Relaxed structures from a DFT study of the reaction TaCl5 → TaCl4* + Cl* (dissociative adsorption) on bare Ir(111)

They can include metastable forms and reference structures, such as a clean host or a free molecule. Learned potentials proposed many of the starting structures, and made any amorphous part.

A slab (Cl5Ir64Ta), relaxed in r2SCAN+rVV10 with the first 32 atoms held:
70
Lattice="10.8437 0 0 -5.4218 9.3909 0 0 0 25" pbc="T T F"
Ir 0 1.565 6
Ir 2.711 1.565 6
Ir 5.422 1.565 6
Ir 8.133 1.565 6
Ir -1.355 3.913 6
Ir 1.355 3.913 6
Ir 4.066 3.913 6
Ir 6.777 3.913 6
Ir -2.711 6.261 6
Ir 0 6.261 6
Ir 2.711 6.261 6
Ir 5.422 6.261 6
Ir -4.066 8.608 6
Ir -1.355 8.608 6
Ir 1.355 8.608 6
Ir 4.066 8.608 6
Ir 1.355 0.783 8.213
Ir 4.066 0.783 8.213
Ir 6.777 0.783 8.213
Ir 9.488 0.783 8.213
Ir 0 3.13 8.213
Ir 2.711 3.13 8.213
Ir 5.422 3.13 8.213
Ir 8.133 3.13 8.213
Ir -1.356 5.478 8.213
Ir 1.355 5.478 8.213
Ir 4.066 5.478 8.213
Ir 6.777 5.478 8.213
Ir -2.711 7.826 8.213
Ir 0 7.826 8.213
Ir 2.711 7.826 8.213
Ir 5.422 7.826 8.213
Ir -0.001 0.001 10.384
Ir 2.703 0.023 10.409
Ir 5.415 0.007 10.381
Ir -1.35 2.351 10.378
Ir 1.367 2.365 10.44
Ir 4.053 2.352 10.38
Ir 6.771 2.351 10.376
Ir 0.006 4.699 10.386
Ir 5.412 4.705 10.38
Ir 8.123 4.698 10.381
Ir -1.363 7.047 10.371
Ir 1.355 7.038 10.386
Ir 4.057 7.026 10.44
Ir 6.753 7.039 10.409
Ir 2.711 9.385 10.377
Ir 2.698 4.704 10.45
Ir 5.451 1.561 12.546
Ir -1.382 3.911 12.545
Ir 6.796 3.889 12.547
Ir -0.041 6.284 12.536
Ir 1.343 8.633 12.545
Ir -0.028 1.549 12.557
Ir 2.732 1.536 12.638
Ir 8.135 1.563 12.558
Ir 4.114 3.886 12.59
Ir -2.694 6.265 12.554
Ir 5.458 6.257 12.637
Ir -4.069 8.609 12.562
Ir -1.351 8.592 12.554
Ir 4.067 8.641 12.557
Ir 1.31 3.91 12.705
Ir 2.691 6.301 12.703
Ta 3.185 4.422 14.858
Cl 3.105 1.869 14.989
Cl 5.357 5.768 14.989
Cl 0.792 3.978 15.077
Cl 2.37 6.716 15.075
Cl 3.719 4.115 17.106

A slab (Cl5Ir64Ta), relaxed in r2SCAN+rVV10 with the first 32 atoms held:
70
Lattice="10.8437 0 0 -5.4218 9.3909 0 0 0 25" pbc="T T F"
Ir 0 1.565 6
Ir 2.711 1.565 6
Ir 5.422 1.565 6
Ir 8.133 1.565 6
Ir -1.355 3.913 6
Ir 1.355 3.913 6
Ir 4.066 3.913 6
Ir 6.777 3.913 6
Ir -2.711 6.261 6
Ir 0 6.261 6
Ir 2.711 6.261 6
Ir 5.422 6.261 6
Ir -4.066 8.608 6
Ir -1.355 8.608 6
Ir 1.355 8.608 6
Ir 4.066 8.608 6
Ir 1.355 0.783 8.213
Ir 4.066 0.783 8.213
Ir 6.777 0.783 8.213
Ir 9.488 0.783 8.213
Ir 0 3.13 8.213
Ir 2.711 3.13 8.213
Ir 5.422 3.13 8.213
Ir 8.133 3.13 8.213
Ir -1.356 5.478 8.213
Ir 1.355 5.478 8.213
Ir 4.066 5.478 8.213
Ir 6.777 5.478 8.213
Ir -2.711 7.826 8.213
Ir 0 7.826 8.213
Ir 2.711 7.826 8.213
Ir 5.422 7.826 8.213
Ir -0.004 0.009 10.377
Ir 2.709 0.008 10.377
Ir 1.353 2.347 10.356
Ir -1.355 2.364 10.396
Ir 4.062 2.363 10.395
Ir 6.775 2.357 10.379
Ir -2.691 4.689 10.422
Ir 0.001 4.712 10.424
Ir 2.705 4.712 10.425
Ir 5.397 4.689 10.423
Ir -1.358 7.038 10.388
Ir 1.351 7.032 10.436
Ir 4.062 7.039 10.389
Ir 6.774 7.035 10.381
Ir -0.003 9.39 10.375
Ir 2.708 9.389 10.377
Ir 0.019 1.547 12.542
Ir 2.691 1.547 12.541
Ir -1.37 8.636 12.543
Ir 4.081 8.637 12.544
Ir 1.354 8.664 12.544
Ir 5.433 1.559 12.553
Ir 8.119 1.559 12.553
Ir -1.372 3.892 12.64
Ir 1.356 3.874 12.595
Ir 4.084 3.891 12.64
Ir 6.777 3.912 12.565
Ir -2.735 6.279 12.555
Ir 5.446 6.28 12.555
Ir -4.065 8.607 12.561
Ir -0.016 6.314 12.708
Ir 2.729 6.312 12.709
Ta 1.352 4.929 14.876
Cl -0.891 3.703 14.989
Cl 3.598 3.706 14.989
Cl -0.234 6.765 15.088
Cl 2.939 6.766 15.087
Cl 1.356 4.314 17.125

A slab (Cl5Ir64Ta), relaxed in r2SCAN+rVV10 with the first 32 atoms held:
70
Lattice="10.8437 0 0 -5.4218 9.3909 0 0 0 25" pbc="T T F"
Ir 0 1.565 6
Ir 2.711 1.565 6
Ir 5.422 1.565 6
Ir 8.133 1.565 6
Ir -1.355 3.913 6
Ir 1.355 3.913 6
Ir 4.066 3.913 6
Ir 6.777 3.913 6
Ir -2.711 6.261 6
Ir 0 6.261 6
Ir 2.711 6.261 6
Ir 5.422 6.261 6
Ir -4.066 8.608 6
Ir -1.355 8.608 6
Ir 1.355 8.608 6
Ir 4.066 8.608 6
Ir 1.355 0.783 8.213
Ir 4.066 0.783 8.213
Ir 6.777 0.783 8.213
Ir 9.488 0.783 8.213
Ir 0 3.13 8.213
Ir 2.711 3.13 8.213
Ir 5.422 3.13 8.213
Ir 8.133 3.13 8.213
Ir -1.356 5.478 8.213
Ir 1.355 5.478 8.213
Ir 4.066 5.478 8.213
Ir 6.777 5.478 8.213
Ir -2.711 7.826 8.213
Ir 0 7.826 8.213
Ir 2.711 7.826 8.213
Ir 5.422 7.826 8.213
Ir 2.698 0.001 10.398
Ir 5.419 0.003 10.38
Ir 8.128 0.009 10.391
Ir 4.059 2.348 10.377
Ir 6.799 2.346 10.415
Ir -1.36 2.358 10.432
Ir 1.353 2.353 10.378
Ir -2.71 4.699 10.397
Ir -0.005 4.678 10.448
Ir 2.694 4.687 10.401
Ir 5.425 4.701 10.376
Ir -1.361 7.041 10.383
Ir 1.347 7.038 10.381
Ir -4.069 7.076 10.423
Ir 4.064 7.051 10.379
Ir 5.412 9.388 10.365
Ir 2.753 1.566 12.535
Ir 1.33 8.594 12.55
Ir 4.053 8.566 12.532
Ir 0.013 1.544 12.559
Ir 5.41 1.568 12.556
Ir 1.396 3.928 12.643
Ir 4.093 3.921 12.551
Ir 6.748 3.928 12.556
Ir -2.718 6.285 12.557
Ir 0.003 6.298 12.56
Ir 2.715 6.273 12.557
Ir 5.413 6.251 12.564
Ir -1.351 8.61 12.562
Ir 8.095 1.545 12.655
Ir -1.372 3.96 12.716
Ir -4.091 8.638 12.664
Ta -0.408 2.178 14.914
Cl -4.505 9.325 15.006
Cl 8.241 1.165 15.075
Cl 1.571 3.592 15.058
Cl -1.611 4.263 15.115
Cl -0.179 1.865 17.231

A slab (Cl5Ir64Ta), relaxed in r2SCAN+rVV10 with the first 32 atoms held:
70
Lattice="10.8437 0 0 -5.4218 9.3909 0 0 0 25" pbc="T T F"
Ir 0 1.565 6
Ir 2.711 1.565 6
Ir 5.422 1.565 6
Ir 8.133 1.565 6
Ir -1.356 3.913 6
Ir 1.356 3.913 6
Ir 4.066 3.913 6
Ir 6.777 3.913 6
Ir -2.711 6.261 6
Ir 0 6.261 6
Ir 2.711 6.261 6
Ir 5.422 6.261 6
Ir -4.066 8.608 6
Ir -1.356 8.608 6
Ir 1.356 8.608 6
Ir 4.066 8.608 6
Ir 1.356 0.783 8.214
Ir 4.066 0.783 8.214
Ir 6.777 0.783 8.214
Ir 9.488 0.783 8.214
Ir 0 3.13 8.214
Ir 2.711 3.13 8.214
Ir 5.422 3.13 8.214
Ir 8.133 3.13 8.214
Ir -1.356 5.478 8.214
Ir 1.356 5.478 8.214
Ir 4.066 5.478 8.214
Ir 6.777 5.478 8.214
Ir -2.711 7.826 8.214
Ir 0 7.826 8.214
Ir 2.711 7.826 8.214
Ir 5.422 7.826 8.214
Ir 2.703 0.008 10.378
Ir 5.424 0.009 10.379
Ir 8.136 0.009 10.387
Ir 10.836 0.008 10.386
Ir 9.487 2.338 10.447
Ir 1.334 2.354 10.439
Ir 4.063 2.351 10.383
Ir 6.794 2.353 10.439
Ir 0 4.687 10.381
Ir 2.691 4.683 10.409
Ir 5.435 4.683 10.408
Ir 8.126 4.687 10.38
Ir -1.358 7.041 10.377
Ir 1.35 7.04 10.383
Ir 4.063 7.04 10.371
Ir 6.777 7.04 10.382
Ir -2.701 6.288 12.547
Ir -0.012 6.288 12.546
Ir -4.05 8.587 12.545
Ir 1.339 8.588 12.546
Ir 4.066 8.562 12.537
Ir 2.739 1.55 12.558
Ir 5.392 1.549 12.557
Ir 1.371 3.945 12.636
Ir 4.067 3.911 12.562
Ir 6.763 3.945 12.635
Ir -1.356 3.966 12.589
Ir 2.723 6.274 12.555
Ir 5.411 6.272 12.554
Ir -1.356 8.613 12.558
Ir 0.027 1.526 12.702
Ir 8.107 1.527 12.702
Ta -1.352 2.905 14.861
Cl 0.895 4.117 14.987
Cl 7.239 4.113 14.986
Cl 0.226 1.054 15.077
Cl 7.911 1.053 15.074
Cl -1.356 3.53 17.107

A slab (Cl5Ir64Ta), relaxed in r2SCAN+rVV10 with the first 32 atoms held:
70
Lattice="10.8437 0 0 -5.4218 9.3909 0 0 0 25" pbc="T T F"
Ir 0 1.565 6
Ir 2.711 1.565 6
Ir 5.422 1.565 6
Ir 8.133 1.565 6
Ir -1.355 3.913 6
Ir 1.355 3.913 6
Ir 4.066 3.913 6
Ir 6.777 3.913 6
Ir -2.711 6.261 6
Ir 0 6.261 6
Ir 2.711 6.261 6
Ir 5.422 6.261 6
Ir -4.066 8.608 6
Ir -1.355 8.608 6
Ir 1.355 8.608 6
Ir 4.066 8.608 6
Ir 1.355 0.783 8.213
Ir 4.066 0.783 8.213
Ir 6.777 0.783 8.213
Ir 9.488 0.783 8.213
Ir 0 3.13 8.213
Ir 2.711 3.13 8.213
Ir 5.422 3.13 8.213
Ir 8.133 3.13 8.213
Ir -1.356 5.478 8.213
Ir 1.355 5.478 8.213
Ir 4.066 5.478 8.213
Ir 6.777 5.478 8.213
Ir -2.711 7.826 8.213
Ir 0 7.826 8.213
Ir 2.711 7.826 8.213
Ir 5.422 7.826 8.213
Ir 5.417 0.022 10.41
Ir 10.841 0.003 10.372
Ir -1.352 2.348 10.376
Ir 1.347 2.368 10.41
Ir 4.061 2.352 10.381
Ir 6.778 2.353 10.377
Ir -0.009 4.69 10.427
Ir 2.715 4.683 10.432
Ir 5.423 4.697 10.379
Ir -4.052 7.038 10.402
Ir -1.357 7.033 10.391
Ir 1.353 7.038 10.361
Ir 4.056 7.04 10.376
Ir -2.71 9.384 10.383
Ir 2.704 9.387 10.379
Ir 8.129 4.691 10.468
Ir -0.002 1.528 12.548
Ir 8.141 1.52 12.539
Ir 2.719 6.297 12.549
Ir 5.402 6.296 12.549
Ir 2.686 1.534 12.551
Ir 5.416 1.517 12.585
Ir 4.046 3.931 12.572
Ir 6.77 3.914 12.569
Ir -2.743 6.286 12.65
Ir -4.083 8.618 12.555
Ir -1.359 8.626 12.553
Ir 1.362 8.601 12.557
Ir 4.065 8.605 12.561
Ir -1.394 3.861 12.684
Ir 1.374 3.887 12.665
Ir 0.025 6.315 12.655
Cl 5.42 3.142 14.503
Ta -0.401 5.448 14.84
Cl -1.606 3.357 15.098
Cl 1.545 4.038 15.145
Cl -2.614 6.426 15.134
Cl 0.445 6.959 16.343

A slab (Cl5Ir64Ta), relaxed in r2SCAN+rVV10 with the first 32 atoms held:
70
Lattice="10.8437 0 0 -5.4218 9.3909 0 0 0 25" pbc="T T F"
Ir 0 1.565 6
Ir 2.711 1.565 6
Ir 5.422 1.565 6
Ir 8.133 1.565 6
Ir -1.355 3.913 6
Ir 1.355 3.913 6
Ir 4.066 3.913 6
Ir 6.777 3.913 6
Ir -2.711 6.261 6
Ir 0 6.261 6
Ir 2.711 6.261 6
Ir 5.422 6.261 6
Ir -4.066 8.608 6
Ir -1.355 8.608 6
Ir 1.355 8.608 6
Ir 4.066 8.608 6
Ir 1.355 0.783 8.213
Ir 4.066 0.783 8.213
Ir 6.777 0.783 8.213
Ir 9.488 0.783 8.213
Ir 0 3.13 8.213
Ir 2.711 3.13 8.213
Ir 5.422 3.13 8.213
Ir 8.133 3.13 8.213
Ir -1.356 5.478 8.213
Ir 1.355 5.478 8.213
Ir 4.066 5.478 8.213
Ir 6.777 5.478 8.213
Ir -2.711 7.826 8.213
Ir 0 7.826 8.213
Ir 2.711 7.826 8.213
Ir 5.422 7.826 8.213
Ir 2.722 0.007 10.444
Ir 5.414 0.002 10.384
Ir 1.355 2.349 10.422
Ir 4.05 2.345 10.408
Ir -1.348 2.359 10.4
Ir 6.779 2.351 10.384
Ir -2.7 4.688 10.405
Ir -0.007 4.707 10.434
Ir 2.716 4.693 10.361
Ir 5.413 4.695 10.382
Ir -4.071 7.05 10.382
Ir -1.357 7.041 10.387
Ir 1.352 7.039 10.381
Ir 4.064 7.044 10.386
Ir -5.418 9.389 10.36
Ir 2.69 9.383 10.414
Ir -0.024 1.538 12.625
Ir 5.444 1.596 12.551
Ir 8.128 1.555 12.558
Ir -1.388 3.92 12.641
Ir 1.375 3.941 12.625
Ir 4.078 3.939 12.555
Ir 6.756 3.918 12.557
Ir 0.014 6.242 12.577
Ir 2.737 6.242 12.556
Ir -2.758 6.261 12.551
Ir 5.417 6.264 12.566
Ir -4.097 8.588 12.558
Ir -1.381 8.611 12.575
Ir 1.4 8.629 12.587
Ir 4.078 8.617 12.56
Ir 2.728 1.56 12.705
Cl 0.004 7.806 14.493
Ta 0.84 2.661 14.828
Cl 2.936 1.471 15.124
Cl -1.324 3.891 15.056
Cl -0.192 0.99 16.069
Cl 1.737 4.395 16.086

A slab (Cl5Ir64Ta), relaxed in r2SCAN+rVV10 with the first 32 atoms held:
70
Lattice="10.8437 0 0 -5.4218 9.3909 0 0 0 25" pbc="T T F"
Ir 0 1.565 6
Ir 2.711 1.565 6
Ir 5.422 1.565 6
Ir 8.133 1.565 6
Ir -1.355 3.913 6
Ir 1.355 3.913 6
Ir 4.066 3.913 6
Ir 6.777 3.913 6
Ir -2.711 6.261 6
Ir 0 6.261 6
Ir 2.711 6.261 6
Ir 5.422 6.261 6
Ir -4.066 8.608 6
Ir -1.355 8.608 6
Ir 1.355 8.608 6
Ir 4.066 8.608 6
Ir 1.355 0.783 8.213
Ir 4.066 0.783 8.213
Ir 6.777 0.783 8.213
Ir 9.488 0.783 8.213
Ir 0 3.13 8.213
Ir 2.711 3.13 8.213
Ir 5.422 3.13 8.213
Ir 8.133 3.13 8.213
Ir -1.356 5.478 8.213
Ir 1.355 5.478 8.213
Ir 4.066 5.478 8.213
Ir 6.777 5.478 8.213
Ir -2.711 7.826 8.213
Ir 0 7.826 8.213
Ir 2.711 7.826 8.213
Ir 5.422 7.826 8.213
Ir 0.004 0.002 10.371
Ir 2.717 0.008 10.391
Ir 5.407 0.008 10.433
Ir 8.129 0.002 10.371
Ir -1.349 2.345 10.378
Ir 4.076 2.342 10.435
Ir 1.356 2.379 10.396
Ir 6.774 2.352 10.378
Ir -2.712 4.697 10.372
Ir 0.005 4.696 10.377
Ir 2.718 4.688 10.404
Ir 5.41 4.679 10.407
Ir 1.35 7.045 10.377
Ir 4.041 7.027 10.412
Ir -4.067 7.05 10.382
Ir -1.344 7.052 10.433
Ir 8.171 1.558 12.541
Ir 6.809 3.929 12.546
Ir 1.403 8.612 12.542
Ir -0.004 1.55 12.558
Ir -1.381 3.891 12.551
Ir 1.327 3.871 12.569
Ir -2.727 6.24 12.555
Ir -0.03 6.262 12.572
Ir 2.752 6.295 12.582
Ir 5.442 6.271 12.558
Ir -4.093 8.596 12.551
Ir 4.081 8.615 12.559
Ir 2.653 1.546 12.667
Ir 5.499 1.544 12.682
Ir 4.101 3.929 12.656
Ir -1.358 8.574 12.652
Cl 1.266 5.52 14.49
Ta 3.649 1.56 14.84
Cl 6.068 1.482 15.09
Cl 4.038 3.938 15.135
Cl -1.586 8.553 15.144
Cl 1.938 1.653 16.363

A slab (Cl5Ir64Ta), relaxed in r2SCAN+rVV10 with the first 32 atoms held:
70
Lattice="10.8437 0 0 -5.4218 9.3909 0 0 0 25" pbc="T T F"
Ir 0 1.565 6
Ir 2.711 1.565 6
Ir 5.422 1.565 6
Ir 8.133 1.565 6
Ir -1.356 3.913 6
Ir 1.356 3.913 6
Ir 4.066 3.913 6
Ir 6.777 3.913 6
Ir -2.711 6.261 6
Ir 0 6.261 6
Ir 2.711 6.261 6
Ir 5.422 6.261 6
Ir -4.066 8.608 6
Ir -1.356 8.608 6
Ir 1.356 8.608 6
Ir 4.066 8.608 6
Ir 1.356 0.783 8.214
Ir 4.066 0.783 8.214
Ir 6.777 0.783 8.214
Ir 9.488 0.783 8.214
Ir 0 3.13 8.214
Ir 2.711 3.13 8.214
Ir 5.422 3.13 8.214
Ir 8.133 3.13 8.214
Ir -1.356 5.478 8.214
Ir 1.356 5.478 8.214
Ir 4.066 5.478 8.214
Ir 6.777 5.478 8.214
Ir -2.711 7.826 8.214
Ir 0 7.826 8.214
Ir 2.711 7.826 8.214
Ir 5.422 7.826 8.214
Ir 2.69 0.007 10.43
Ir 5.418 0.002 10.376
Ir 4.047 2.34 10.403
Ir 6.782 2.343 10.377
Ir 9.484 2.342 10.366
Ir 1.351 2.363 10.425
Ir -2.709 4.69 10.379
Ir 0.001 4.692 10.377
Ir 2.707 4.692 10.386
Ir 5.42 4.695 10.372
Ir -1.339 7.034 10.409
Ir 1.359 7.045 10.382
Ir 6.769 7.045 10.375
Ir 4.051 7.053 10.448
Ir -5.42 9.386 10.429
Ir 2.72 9.39 10.397
Ir 8.117 1.589 12.55
Ir -2.705 6.234 12.543
Ir 1.338 8.638 12.547
Ir 2.753 1.574 12.649
Ir 5.439 1.564 12.559
Ir -1.386 3.899 12.553
Ir 1.354 3.906 12.564
Ir 4.114 3.91 12.55
Ir 6.781 3.911 12.561
Ir 5.437 6.223 12.55
Ir -0.037 6.283 12.583
Ir 2.741 6.266 12.584
Ir -1.322 8.603 12.553
Ir -0.029 1.616 12.659
Ir -4.019 8.559 12.676
Ir 4.044 8.594 12.669
Cl 1.369 5.47 14.506
Ta 0.397 0.757 14.844
Cl 2.607 1.747 15.131
Cl -3.809 8.071 15.106
Cl 3.868 8.743 15.147
Cl -0.445 2.279 16.341
